Relaxed surfaces of PbCs (I41/acd)

Miller indices refer to the conventional cell with roughly a = 12.2 Å, c = 19.9 Å. A slab's termination, or an adsorbate's site, needn't be the most stable one. Unless it was free, the lattice is the bulk crystal's, which may come from another functional.

A (112) slab (32 Cs and 32 Pb atoms), relaxed in r2SCAN+rVV10:
64
Lattice="13.2239 0 0 0 17.277 0 0 0 29.4611" pbc="T T F"
Cs 3.192 2.058 8.854
Cs 9.808 15.207 8.852
Cs 12.117 3.156 9.216
Cs 5.513 14.114 9.216
Pb 0.449 6.838 9.526
Pb 7.068 10.432 9.524
Cs 8.81 6.394 9.584
Cs 2.2 10.88 9.588
Pb 6.609 0.568 10.391
Cs 4.499 7.25 10.387
Cs 11.115 10.022 10.391
Pb 13.219 16.706 10.395
Pb 6.08 3.582 10.933
Pb 12.701 13.691 10.932
Pb 8.943 2.471 11.088
Pb 2.337 14.81 11.084
Pb 1.546 4.929 11.731
Pb 8.163 12.342 11.732
Pb 11.891 6.075 11.955
Pb 5.286 11.197 11.951
Pb 1.082 7.933 12.379
Pb 7.699 9.338 12.376
Cs 3.02 1.136 12.625
Cs 9.633 16.142 12.621
Pb 6.907 1.718 13.262
Cs 12.259 2.199 13.263
Cs 5.65 15.078 13.262
Pb 0.303 15.555 13.262
Cs 8.328 5.56 13.77
Cs 1.723 11.715 13.768
Cs 4.27 4.46 14.732
Cs 4.275 8.544 14.729
Cs 10.887 8.733 14.732
Cs 10.891 12.817 14.729
Cs 0.214 5.562 15.693
Cs 6.834 11.717 15.691
Pb 1.635 1.722 16.199
Cs 9.512 2.199 16.199
Cs 2.903 15.078 16.198
Pb 8.254 15.559 16.199
Cs 5.528 1.135 16.84
Cs 12.141 16.141 16.836
Pb 7.462 7.939 17.085
Pb 0.855 9.344 17.083
Pb 9.876 6.08 17.51
Pb 3.27 11.202 17.506
Pb 6.999 4.935 17.73
Pb 0.392 12.348 17.73
Pb 12.825 2.467 18.377
Pb 6.219 14.806 18.373
Pb 2.461 3.586 18.529
Pb 9.081 13.695 18.528
Pb 1.943 0.571 19.066
Cs 4.046 7.255 19.07
Cs 10.663 10.027 19.074
Pb 8.552 16.709 19.07
Cs 12.961 6.397 19.873
Pb 8.093 6.845 19.937
Pb 1.489 10.439 19.935
Cs 6.352 10.883 19.877
Cs 9.649 3.163 20.246
Cs 3.044 14.121 20.245
Cs 5.353 2.07 20.609
Cs 11.97 15.219 20.607

A (112) slab (32 Cs and 32 Pb atoms), relaxed in r2SCAN+rVV10 with the first 24 atoms held:
64
Lattice="13.2239 0 0 0 17.277 0 0 0 28.5271" pbc="T T F"
Pb 1.584 4.992 11.867
Pb 11.906 6.069 11.869
Pb 5.294 11.208 11.869
Pb 8.196 12.285 11.867
Cs 2.985 1.234 12.394
Cs 9.596 16.043 12.394
Pb 1.048 7.965 12.488
Pb 7.66 9.311 12.488
Cs 12.214 2.16 13.193
Cs 5.602 15.117 13.193
Pb 6.957 1.749 13.303
Pb 0.345 15.528 13.303
Cs 8.387 5.553 13.797
Cs 1.775 11.724 13.797
Cs 4.275 4.448 14.731
Cs 4.275 8.51 14.731
Cs 10.887 8.767 14.731
Cs 10.887 12.829 14.731
Cs 0.163 5.553 15.665
Cs 6.775 11.724 15.665
Pb 1.593 1.749 16.158
Pb 8.205 15.528 16.158
Cs 9.56 2.16 16.269
Cs 2.948 15.117 16.269
Cs 9.674 0.223 8.107
Cs 3.062 17.054 8.107
Cs 3.502 4.294 8.338
Cs 10.114 12.983 8.338
Cs 12.334 3.284 9.268
Cs 5.722 13.993 9.268
Cs 8.808 6.412 9.534
Cs 2.196 10.865 9.534
Pb 0.618 6.907 9.571
Pb 7.23 10.37 9.571
Pb 6.426 0.707 10.383
Pb 13.038 16.57 10.383
Cs 4.594 7.473 10.736
Cs 11.206 9.804 10.736
Pb 8.877 2.555 11.029
Pb 2.265 14.722 11.029
Pb 6.048 3.712 11.051
Pb 12.66 13.565 11.051
Pb 7.58 8.067 16.971
Pb 0.968 9.21 16.971
Pb 9.979 6.132 17.423
Pb 3.367 11.145 17.423
Cs 5.556 1.357 17.623
Pb 7.066 5.082 17.567
Pb 0.454 12.195 17.567
Cs 12.168 15.92 17.623
Pb 12.771 2.583 18.27
Pb 6.159 14.694 18.27
Pb 2.437 3.709 18.458
Pb 9.049 13.568 18.458
Pb 1.96 0.811 19.125
Cs 4.155 7.189 19.144
Cs 10.767 10.088 19.144
Pb 8.572 16.466 19.125
Pb 8.192 6.918 19.799
Pb 1.58 10.359 19.799
Cs 12.98 6.379 19.89
Cs 6.368 10.898 19.89
Cs 9.376 3.091 20.299
Cs 2.764 14.186 20.299

A (101) slab (16 Cs and 16 Pb atoms), relaxed in r2SCAN+rVV10 with the first 10 atoms held:
32
Lattice="12.2167 0 0 -6.1083 11.7285 0 0 0 26.6541" pbc="T T F"
Pb 4.396 10.926 11.946
Cs 0 6.546 12.209
Pb 3.815 7.956 12.597
Cs -4.491 8.844 13.25
Pb 1.713 10.133 13.245
Pb 4.396 1.596 13.409
Cs 10.599 2.885 13.405
Pb 2.293 3.773 14.058
Cs 6.108 5.182 14.445
Pb 1.713 0.803 14.708
Cs 0.343 7.048 7.411
Pb 7.943 5.119 8.087
Cs 5.903 8.424 9.038
Pb -1.63 4.409 9.462
Pb -2.687 7.366 9.475
Cs 7.987 1.556 9.995
Pb 2.303 9.293 10.312
Cs 4.352 4.731 10.619
Cs 1.031 1.644 10.83
Cs -1.352 10.547 10.907
Pb 8.21 5.299 11.241
Pb -2.102 6.43 15.413
Cs 7.461 1.182 15.747
Cs 5.077 10.085 15.824
Cs 1.756 6.997 16.035
Pb 3.806 2.435 16.342
Cs -1.879 10.173 16.659
Pb 8.795 4.363 17.179
Pb 7.739 7.32 17.192
Cs 0.205 3.305 17.616
Pb -1.834 6.609 18.567
Cs 5.765 4.68 19.243

A (110) slab (32 Cs and 32 Pb atoms), relaxed in r2SCAN+rVV10:
64
Lattice="13.2239 0 0 -1.9377 13.0811 0 0 0 33.9137" pbc="T T F"
Cs 3.306 0 7.982
Pb 6.613 2.16 9.089
Pb 11.285 10.921 9.089
Cs 9.869 4.176 9.483
Cs 8.029 8.905 9.483
Pb 6.105 5.073 9.989
Pb 11.793 8.008 9.989
Cs 1.028 4.962 10.468
Cs 3.646 8.119 10.468
Pb 4.209 2.839 10.939
Pb 0.466 10.242 10.939
Cs 0.883 0.81 11.61
Cs 3.791 12.271 11.61
Cs 9.918 0 12.096
Pb 7.096 2.948 12.055
Pb 10.802 10.133 12.055
Cs 8.949 6.541 12.829
Pb 11.638 3.641 13.216
Pb 6.26 9.44 13.216
Cs 4.813 5.606 13.889
Cs -0.138 7.475 13.889
Pb 1.291 3.686 14.384
Pb 3.383 9.395 14.384
Cs 4.594 1.569 14.89
Cs 0.08 11.513 14.89
Pb 12.559 1.427 15.175
Pb 5.34 11.655 15.175
Cs 8.592 2.319 15.67
Cs 9.306 10.763 15.67
Pb 12.099 4.308 16.203
Pb 5.799 8.773 16.203
Cs 8.949 6.541 16.874
Cs 2.337 6.541 17.04
Pb 5.487 4.308 17.711
Pb -0.813 8.773 17.711
Cs 1.98 2.319 18.244
Cs 2.694 10.763 18.244
Pb 5.947 1.427 18.738
Pb -1.272 11.655 18.738
Cs 11.206 1.569 19.023
Cs 6.692 11.513 19.023
Pb 7.903 3.686 19.53
Pb 9.995 9.395 19.53
Cs 11.425 5.606 20.025
Cs 6.474 7.475 20.025
Pb 5.026 3.641 20.698
Pb -0.352 9.44 20.698
Cs 2.337 6.541 21.084
Cs 3.306 0 21.817
Pb 0.484 2.948 21.859
Pb 4.19 10.133 21.859
Cs 7.495 0.81 22.303
Cs 10.403 12.271 22.303
Pb 10.821 2.839 22.975
Pb 7.078 10.242 22.975
Cs 7.64 4.962 23.445
Cs 10.258 8.119 23.445
Pb -0.507 5.073 23.925
Pb 5.181 8.008 23.925
Cs 3.257 4.176 24.431
Cs 1.418 8.905 24.431
Pb 0.001 2.16 24.824
Pb 4.673 10.921 24.824
Cs 9.918 0 25.931

A (001) slab (32 Cs and 32 Pb atoms), relaxed in r2SCAN+rVV10:
64
Lattice="12.2167 0 0 0 12.2167 0 0 0 36.4047" pbc="T T F"
Cs 9.536 1.073 8.065
Cs 3.428 11.144 8.065
Pb 11.501 4.155 9.485
Pb 5.393 8.062 9.485
Pb 0.836 1.512 9.658
Pb 6.945 10.705 9.658
Cs 7.776 4.995 10.354
Cs 1.668 7.221 10.354
Cs 4.647 1.979 10.922
Cs 10.755 10.237 10.922
Pb 10.707 2.104 11.68
Pb 4.599 10.112 11.68
Pb 1.154 3.613 11.899
Pb 7.263 8.603 11.899
Cs 7.775 0.082 13.215
Cs 10.44 6.032 13.198
Cs 4.331 6.185 13.198
Cs 1.667 12.134 13.215
Pb 7.339 3.861 14.502
Pb 1.23 8.356 14.502
Pb 4.666 2.321 14.711
Pb 10.774 9.895 14.711
Cs 10.764 1.595 15.641
Cs 4.655 10.622 15.641
Cs 1.418 4.468 15.743
Cs 7.527 7.749 15.743
Pb 6.884 1.778 16.767
Pb 5.347 4.453 16.827
Pb 11.455 7.763 16.827
Pb 0.776 10.439 16.767
Cs 3.055 1.306 18.241
Cs 9.163 4.802 18.163
Cs 3.055 7.415 18.163
Cs 9.163 10.91 18.241
Pb 11.455 1.655 19.577
Pb 0.776 4.33 19.638
Pb 6.884 7.886 19.638
Pb 5.347 10.562 19.577
Cs 7.527 1.64 20.662
Cs 1.418 10.576 20.662
Cs 4.655 4.513 20.763
Cs 10.764 7.703 20.763
Pb 10.774 3.787 21.694
Pb 4.666 8.43 21.694
Pb 1.23 2.247 21.903
Pb 7.339 9.969 21.903
Cs 4.331 0.076 23.207
Cs 1.667 6.026 23.19
Cs 7.775 6.191 23.19
Cs 10.44 12.14 23.207
Pb 7.263 2.495 24.505
Pb 1.154 9.722 24.505
Pb 4.599 4.004 24.724
Pb 10.707 8.213 24.724
Cs 10.755 4.129 25.482
Cs 4.647 8.088 25.482
Cs 1.668 1.113 26.05
Cs 7.776 11.104 26.05
Pb 6.945 4.597 26.746
Pb 0.836 7.62 26.746
Pb 5.393 1.954 26.92
Pb 11.501 10.263 26.92
Cs 3.428 5.036 28.34
Cs 9.536 7.181 28.34

A (111) slab (48 Cs and 48 Pb atoms), relaxed in r2SCAN+rVV10 with the first 38 atoms held:
96
Lattice="17.277 0 0 -8.6385 21.8085 0 0 0 30.4965" pbc="T T F"
Pb 15.528 3.909 12.457
Pb 0.673 11.482 13.086
Pb 2.57 9.039 13.204
Pb 6.069 5.926 13.327
Pb 7.965 3.483 13.445
Cs 1.234 1.664 14.116
Pb 10.388 11.056 14.074
Cs -3.086 12.568 14.116
Cs 6.479 20.736 14.139
Pb 4.992 3.158 14.199
Pb 13.631 5.5 14.315
Cs 0.128 15.233 14.257
Cs 4.191 15.233 14.257
Cs 9.872 6.994 14.398
Cs 6.479 9.73 14.375
Cs -3.086 17.898 14.398
Pb -6.889 19.41 14.44
Pb -0.673 5.174 15.069
Pb 14.707 2.732 15.187
Pb 2.57 21.427 15.31
Pb 0.673 18.984 15.428
Pb 6.889 4.748 16.057
Cs 3.086 6.26 16.099
Cs 10.798 14.428 16.122
Cs 7.405 17.165 16.099
Cs -0.128 8.925 16.24
Cs 13.086 8.925 16.24
Pb 3.646 18.659 16.182
Pb -4.992 21.001 16.298
Cs 7.405 0.686 16.381
Cs 10.798 3.422 16.358
Cs 3.086 11.591 16.381
Pb 6.889 13.103 16.423
Pb -7.965 20.675 17.052
Pb -6.069 18.233 17.17
Pb -2.57 15.119 17.293
Pb -0.673 12.676 17.411
Pb 1.749 20.249 18.04
Cs 2.113 17.967 7.993
Cs 9.092 12.272 8.382
Cs -5.358 15.459 8.526
Pb -1.675 16.512 8.538
Cs 4.582 12.514 8.589
Pb 7.756 15.961 9.347
Pb 5.961 18.492 9.343
Cs -2.3 11.813 9.968
Cs 1.13 14.274 10.321
Pb 4.805 15.799 10.282
Pb -3.493 18.298 10.292
Cs 9.543 19.445 10.292
Pb 1.732 10.154 10.444
Cs 5.572 8.445 10.616
Pb -0.568 17.841 11.126
Pb -2.581 15.5 11.338
Pb 9.281 9.883 11.443
Pb 11.225 12.401 11.449
Cs 2.201 5.409 11.984
Cs -1.44 7.872 12.019
Pb 12.246 9.55 12.048
Pb 6.858 17.241 12.059
Pb 3.645 11.776 12.302
Cs 3.151 18.807 12.251
Cs -0.098 21.506 12.299
Cs 11.891 2.668 12.357
Cs -4.15 21.571 12.357
Cs 7.384 13.31 12.473
Cs 10.772 16.098 12.452
Cs 6.505 8.06 18.045
Cs 9.893 10.849 18.024
Cs 4.15 2.588 18.14
Cs 5.386 21.49 18.139
Cs 0.098 2.652 18.197
Cs 14.126 5.351 18.246
Pb -3.645 12.383 18.195
Pb 10.419 6.918 18.437
Pb 5.031 14.608 18.448
Cs 1.44 16.286 18.477
Cs -2.201 18.749 18.513
Pb 6.052 11.758 19.047
Pb 7.996 14.276 19.053
Pb 2.581 8.659 19.159
Pb 0.568 6.318 19.371
Cs -5.572 15.714 19.881
Pb -1.732 14.004 20.053
Cs 7.734 4.714 20.205
Pb 3.493 5.86 20.205
Pb 12.472 8.36 20.214
Cs -1.13 9.884 20.176
Cs 2.3 12.345 20.529
Pb 9.521 8.197 21.149
Pb 11.316 5.666 21.154
Cs -4.582 11.645 21.907
Pb 1.675 7.647 21.959
Cs 5.358 8.699 21.97
Cs 8.185 11.887 22.115
Cs -2.113 6.191 22.503

A (301) slab (48 Cs and 48 Pb atoms), relaxed in r2SCAN+rVV10 with the first 39 atoms held:
96
Lattice="12.2167 0 0 -6.1083 30.6518 0 0 0 30.0612" pbc="T T F"
Cs 7.726 21.79 12.804
Pb 2.293 5.333 12.856
Pb 3.815 22.885 12.929
Cs 10.599 6.428 12.981
Pb -1.713 27.906 13.358
Pb -3.815 25.638 13.489
Cs 0 24.181 13.604
Cs 4.491 26.695 13.801
Pb 10.504 0.008 13.918
Pb 4.396 7.369 13.862
Cs -1.31 19.014 13.89
Cs 4.799 19.014 13.89
Cs 4.491 11.333 13.979
Cs 0 13.848 14.176
Pb 8.401 12.391 14.291
Pb -1.713 10.123 14.422
Cs 4.491 0.949 14.799
Pb 8.401 2.044 14.925
Pb 3.815 15.144 14.851
Cs 7.726 16.239 14.977
Pb 1.713 7.066 15.354
Pb 3.815 4.798 15.485
Cs 0 3.341 15.6
Cs 7.726 5.855 15.796
Pb 7.821 9.819 15.914
Pb 1.713 17.181 15.857
Cs -4.799 28.826 15.885
Cs 1.31 28.826 15.885
Cs 1.618 21.145 15.974
Cs 6.108 23.659 16.171
Pb -2.293 22.202 16.286
Pb 7.821 19.934 16.417
Cs 1.618 10.761 16.794
Pb 2.293 24.956 16.846
Pb -2.293 11.856 16.92
Cs -1.618 26.051 16.972
Pb 4.396 16.877 17.349
Pb 2.293 14.609 17.48
Cs 6.108 13.152 17.595
Cs 0.037 15.136 8.071
Cs 6.394 18.946 8.151
Pb 3.54 13.488 8.45
Pb 1.526 11.174 8.72
Cs 3.287 7.561 9.219
Pb 8.581 16.024 9.155
Cs -0.987 22.199 9.258
Pb -1.823 18.458 9.854
Pb 4.296 11.079 10.138
Cs 6.166 24.758 10.135
Cs 4.716 29.937 10.163
Pb 4.21 21.197 10.343
Pb 2.356 23.699 10.394
Cs 0.969 27.564 10.474
Cs -2.001 12.323 10.552
Pb -2.372 26.07 10.864
Pb 2.098 13.043 11.178
Cs 5.96 14.425 11.44
Cs 1.941 17.111 11.406
Pb 7.841 17.934 11.503
Pb -1.987 15.977 11.72
Pb -4.384 28.214 11.816
Pb 1.591 21.042 11.894
Cs 1.582 1.514 12.006
Cs 7.196 9.311 11.999
Cs 6.115 3.865 12.156
Cs 1.279 9.376 12.191
Pb 9.925 2.59 12.268
Pb 7.814 0.295 12.408
Cs -1.314 7.762 17.575
Cs -1.479 15.55 17.575
Cs 5.029 7.903 17.767
Cs 10.593 0.189 17.989
Pb -1.701 19.624 17.959
Pb 4.394 26.895 17.952
Pb 2.238 1.254 18.202
Cs 6.093 2.879 18.284
Pb -1.64 29.799 18.37
Pb 10.053 4.048 18.65
Cs 4.63 20.82 18.758
Pb -3.802 21.718 18.937
Cs 1.975 4.927 19.202
Pb 1.665 26.764 19.364
Cs -0.094 23.05 19.623
Pb 3.589 24.372 19.576
Pb 7.916 6.066 19.664
Cs 1.363 17.731 19.667
Cs 7.443 17.95 19.708
Pb -4.349 29.351 19.855
Cs 7.057 25.545 20.405
Cs 8.917 9.634 20.543
Pb 3.763 0.879 20.854
Cs 1.568 30.628 20.935
Pb 10.69 5.955 21.066
Pb 8.648 3.711 21.433
Cs -1.337 27.787 21.637
Cs 0.073 2.12 21.679

A (211) slab (32 Cs and 32 Pb atoms), relaxed in r2SCAN+rVV10 with the first 28 atoms held:
64
Lattice="13.2239 0 0 -3.7054 21.4391 0 0 0 29.1536" pbc="T T F"
Pb 10.323 3.576 12.229
Pb 10.747 6.637 12.401
Cs 6.775 5.598 12.506
Pb 6.343 12.073 12.721
Pb 4.41 19.037 13.14
Cs 0.126 9.517 13.22
Cs 9.034 14.914 13.377
Pb 3.711 3.034 13.461
Pb 5.383 9.25 13.551
Pb 3.441 11.641 13.707
Cs -0.078 13.613 14.012
Pb 7.312 18.602 14.125
Cs 9.355 9.874 14.389
Cs 0.891 20.594 14.389
Cs 0.163 4.604 14.764
Cs 4.922 15.323 14.764
Pb -1.499 17.315 15.029
Cs 9.596 0.864 15.142
Pb 6.077 2.837 15.447
Pb 4.135 5.228 15.603
Pb 5.807 11.444 15.693
Cs -3.221 21.003 15.777
Cs 9.392 4.961 15.934
Pb 1.403 16.88 16.013
Pb 3.175 2.404 16.432
Cs 2.744 8.88 16.647
Pb -1.229 7.84 16.753
Pb -0.805 10.902 16.925
Pb -1.856 12.435 8.262
Cs -1.234 8.573 8.88
Cs 8.126 14.116 9.396
Pb 9.623 5.293 9.76
Cs 3.702 10.306 10.141
Pb 0.481 12.192 10.232
Pb -1.331 14.688 10.294
Cs 8.259 9.261 10.403
Pb -0.673 5.01 10.545
Cs 3.658 14.448 10.552
Cs 7.506 1.351 11.126
Cs 0.167 1.42 11.238
Pb 10.833 11.935 11.313
Cs 10.065 18.167 11.306
Pb 6.276 17.2 11.518
Pb 6.772 20.243 11.568
Cs 2.625 6.391 11.987
Cs 1.154 17.229 11.995
Cs 6.894 8.087 17.166
Cs 4.659 18.688 17.158
Pb -0.959 15.674 17.585
Pb -0.463 18.717 17.636
Pb 11.909 2.543 17.84
Cs 8.972 17.75 17.847
Cs 9.351 13.058 17.916
Cs 2.013 13.127 18.027
Cs 5.86 0.029 18.601
Pb 10.191 9.468 18.608
Cs 1.259 5.217 18.751
Pb 9.038 2.286 18.922
Pb 7.144 21.229 18.859
Cs 5.817 4.172 19.012
Pb -0.105 9.185 19.393
Cs 1.392 0.362 19.758
Cs 10.753 5.905 20.274
Pb 11.374 2.042 20.892

A (213) slab (48 Cs and 48 Pb atoms), relaxed in r2SCAN+rVV10 with the first 42 atoms held:
96
Lattice="13.2239 0 0 5.6431 26.7281 0 0 0 29.9698" pbc="T T F"
Cs 12.418 19.515 12.418
Pb 14.272 6.671 12.646
Pb 12.609 12.516 12.641
Pb 5.294 9.968 12.839
Pb 13.145 15.55 12.766
Pb 15.511 13.56 12.903
Pb 7.66 7.977 12.976
Pb 8.196 11.011 13.101
Pb 6.533 16.856 13.096
Cs 8.387 4.012 13.324
Cs 8.591 22.657 13.834
Pb 13.848 23.082 13.827
Cs 4.275 2.712 13.959
Pb 8.899 18.543 14.161
Pb 5.997 19.586 14.426
Cs 9.596 14.527 14.532
Pb 7.236 26.474 14.683
Cs 14.999 9.996 14.834
Cs 17.82 23.36 14.834
Cs 9.56 0.117 14.891
Cs 4.275 6.651 14.954
Cs 10.887 6.9 15.016
Cs 13.387 3.555 15.135
Cs 5.602 13.434 15.079
Cs 16.208 16.919 15.135
Pb 13.569 13.804 15.287
Cs 11.208 25.752 15.438
Pb 14.808 20.692 15.544
Pb 11.906 21.736 15.809
Cs 10.887 10.839 16.01
Pb 6.957 17.197 16.143
Cs 12.214 17.622 16.136
Cs 6.775 9.539 16.646
Pb 6.966 2.539 16.869
Pb 14.272 23.423 16.874
Pb 7.502 5.574 16.994
Pb 9.868 3.583 17.131
Pb 18.518 26.719 17.067
Pb 7.66 24.728 17.203
Pb 2.553 1.035 17.328
Pb 14.114 6.879 17.324
Cs 8.387 20.764 17.552
Cs 12.594 2.731 8.218
Pb 5.352 22.514 8.486
Pb 6.014 25.448 8.605
Pb 6.667 0.576 8.747
Cs 15.512 25.016 8.988
Cs 8.903 5.847 9.325
Pb 8.138 23.391 9.472
Pb 13.663 6.325 9.599
Cs 10.173 12.173 9.671
Pb 9.096 1.951 10.088
Pb 6.194 3.055 10.341
Cs 4.467 6.482 10.358
Pb 7.217 9.668 10.42
Cs 11.758 23.779 10.425
Cs 2.169 10.108 10.543
Cs 3.177 0.454 10.584
Cs 7.317 19.903 10.567
Cs 16.398 16.672 10.787
Cs 9.921 16.371 10.908
Cs 5.703 13.244 10.956
Pb 1.563 3.982 11.284
Pb 5.79 23.975 11.331
Cs 11.209 8.813 11.48
Pb 11.88 4.923 11.709
Cs 16.634 21.037 11.757
Pb 7.109 0.488 11.898
Cs 12.247 0.86 11.979
Cs 2.914 12.691 17.991
Pb 8.053 13.062 18.072
Cs 4.171 19.242 18.212
Pb 3.282 8.627 18.261
Cs 3.952 4.738 18.49
Pb 15.015 16.304 18.638
Pb 13.598 9.568 18.685
Cs 9.459 0.306 19.014
Cs 10.883 23.908 19.062
Cs 17.631 23.606 19.183
Cs 12.993 3.443 19.427
Cs 11.984 13.097 19.386
Cs 13.488 20.375 19.402
Pb 7.945 3.882 19.55
Cs 9.047 16.5 19.545
Cs 10.695 7.069 19.612
Pb 8.968 10.495 19.629
Pb 6.065 11.6 19.882
Cs 4.989 1.377 20.299
Pb 14.722 7.226 20.371
Pb 12.666 16.888 20.498
Cs 6.259 7.704 20.645
Cs 5.293 15.262 20.982
Pb 8.495 12.975 21.223
Pb 14.791 14.831 21.365
Pb 15.452 17.764 21.484
Cs 2.568 10.819 21.751

A (114) slab (48 Cs and 48 Pb atoms), relaxed in r2SCAN+rVV10 with the first 44 atoms held:
96
Lattice="17.277 0 0 8.6385 19.9685 0 0 0 30.6054" pbc="T T F"
Cs 9.872 1.124 12.516
Pb 6.889 3.915 12.521
Cs 20.363 11.108 12.516
Pb 20.923 17.807 12.796
Pb 16.604 2.984 13.061
Cs 10.798 5.159 13.07
Cs 6.479 14.922 13.198
Pb 17.95 17.097 13.207
Pb 13.631 2.274 13.473
Pb 10.388 16.166 13.747
Cs 14.191 8.973 13.753
Cs 24.682 18.957 13.753
Pb 6.069 1.343 14.012
Cs 13.086 13.164 14.217
Cs 17.149 13.164 14.217
Pb 14.707 5.017 14.422
Cs 7.405 7.371 14.681
Pb 10.388 10.163 14.687
Cs 14.191 17.355 14.681
Pb 4.992 4.086 14.961
Pb 17.95 9.231 15.227
Cs 6.479 11.407 15.235
Cs 2.16 1.2 15.364
Pb 7.965 3.375 15.373
Pb 20.923 8.521 15.638
Pb 15.528 2.444 15.912
Cs 18.511 5.236 15.918
Cs 20.363 15.22 15.918
Pb 11.208 7.59 16.178
Cs 17.405 19.411 16.383
Cs 21.468 19.411 16.383
Pb 19.847 11.264 16.587
Cs 11.724 3.634 16.847
Cs 9.872 13.618 16.847
Pb 24.166 16.41 16.853
Pb 12.285 10.333 17.127
Pb 16.604 15.479 17.392
Cs 10.798 17.654 17.401
Cs 15.117 7.447 17.53
Pb 9.311 9.623 17.538
Pb 13.631 14.769 17.804
Cs 5.553 1.499 18.084
Pb 19.026 8.691 18.078
Cs 16.043 11.483 18.084
Cs 11.774 9.902 7.951
Cs 11.173 17.679 8.122
Pb 15.524 11.229 8.294
Cs 19.413 12.204 8.533
Pb 7.929 10.014 8.873
Pb 5.016 9.727 9.185
Cs 22.637 15.852 9.316
Pb 14.905 8.708 9.883
Cs 15.951 14.708 10.179
Pb 6.123 12.35 10.255
Pb 19.063 17.641 10.312
Cs 14.356 0.091 10.411
Cs 14.406 5.004 10.49
Pb 13.755 11.48 10.83
Cs 15.135 19.074 10.932
Pb 9.151 16.578 10.97
Pb 16.728 10.847 11.143
Cs 10.032 12.566 11.256
Pb 12.22 15.969 11.266
Cs 3.124 2.5 11.665
Cs 4.674 6.91 11.726
Pb 7.037 9.918 11.782
Pb 19.8 15.045 11.838
Cs 17.757 7.154 12.053
Pb 11.097 18.736 12.135
Pb 6.084 13.76 18.199
Cs 4.468 5.637 18.341
Cs 8.44 5.568 18.364
Pb 14.717 17.532 18.686
Cs 5.395 9.95 18.841
Pb 1.722 2.961 19.02
Pb 22.302 16.381 19.375
Pb 9.095 1.809 19.535
Pb 8.012 15.749 19.663
Pb 12.069 1.103 19.808
Cs 19.515 13.464 19.804
Cs 15.054 3.565 19.934
Cs 24.503 19.544 20.209
Cs 11.413 7.702 20.269
Pb 15.51 15.023 20.29
Pb 2.595 0.352 20.352
Cs 18.671 17.812 20.438
Cs 12.688 12.201 20.504
Pb 11.047 3.884 20.795
Cs 8.191 12.099 20.922
Cs 11.711 16.648 21.204
Pb 3.907 2.987 21.322
Cs 18.875 6.135 21.49
Cs 15.01 19.741 21.894
Pb 18.279 2.348 22.027
Pb 10.446 1.313 22.361
Cs 7.584 3.881 22.688
